Relaxed point defects in Mo3N2 (C2/m)

Each is one defect in a periodic cell, named by the atoms that it adds and removes. Nearby atoms may have rearranged, and its site needn't be the most stable one. Unless it was free, the lattice is the bulk crystal's, which may come from another functional.

One N vacancy (Mo48N31), relaxed in r2SCAN:
79
Lattice="10.309 0 0.0136 -3.4234 0 9.7298 -3.4428 -8.916 -4.8717" pbc="T T T"
N 1.717 -8.911 -4.861
N 6.859 -8.903 -4.845
Mo 5.065 -8.872 -3.768
Mo -2.605 -7.331 -3.759
Mo 2.635 -7.335 -3.792
N -1.751 -8.892 -2.457
N -1.703 -5.908 -2.455
N 3.463 -8.892 -2.408
N 0.856 -7.466 -2.432
N 3.415 -5.908 -2.41
Mo 6.807 -6.035 -1.154
Mo -3.353 -8.872 -1.097
Mo -0.923 -7.335 -1.073
Mo 4.317 -7.331 -1.106
Mo 1.649 -6.033 -1.055
Mo -0.756 -4.464 -1.082
Mo 4.409 -4.455 -1.067
Mo 1.677 -2.888 -1.057
Mo 6.831 -2.875 -1.041
N -0.006 -8.911 -0.004
N 5.161 -8.903 -0.006
N 2.583 -4.467 0.008
N 7.721 -4.477 -0.008
Mo -1.836 -8.913 1.068
Mo -4.244 -7.333 1.052
Mo 0.909 -7.339 1.06
Mo 3.49 -6.056 1.062
Mo -1.678 -6.041 1.056
Mo 0.752 -4.458 1.081
Mo 5.906 -4.465 1.085
Mo -1.659 -2.888 1.073
Mo 3.483 -2.882 1.07
Mo 0.902 -1.578 1.067
Mo 6.056 -1.585 1.065
Mo 3.328 -0.015 1.086
N -0.856 -7.471 2.432
N 4.299 -7.475 2.439
N -3.429 -5.907 2.428
N 1.717 -5.907 2.436
N -0.856 -4.467 2.432
N 4.299 -4.482 2.439
N 1.72 -2.998 2.438
N 6.878 -2.998 2.44
N 4.299 -1.451 2.439
N -0.856 -1.404 2.432
Mo 0.125 -8.913 3.797
Mo -2.621 -7.339 3.804
Mo 2.532 -7.333 3.813
Mo 5.107 -6.056 3.816
Mo -0.033 -6.041 3.809
Mo -2.463 -4.458 3.783
Mo 2.691 -4.465 3.793
Mo -0.053 -2.888 3.792
Mo 5.114 -2.882 3.809
Mo 2.541 -1.585 3.813
Mo 7.695 -1.578 3.811
Mo 5.269 -0.015 3.793
N 0.876 -4.477 4.887
N 6.014 -4.467 4.87
Mo -3.36 -6.033 5.92
Mo -0.956 -4.464 5.947
Mo 4.189 -4.455 5.946
Mo -3.389 -2.888 5.922
Mo 1.767 -2.875 5.92
Mo -0.827 -1.579 5.93
Mo 4.349 -1.579 5.937
Mo 1.79 -6.035 6.033
Mo 6.783 -0.021 5.96
N -2.568 -4.438 7.297
N 2.587 -4.419 7.304
N 0.01 -2.999 7.296
N 5.164 -2.999 7.312
N -2.568 -1.463 7.297
N 2.587 -1.455 7.304
N 0.001 -0.001 7.298
N 5.173 -0.001 7.31
Mo -1.609 -0.021 8.649
Mo 0.825 -1.579 8.671
Mo 6.001 -1.579 8.678
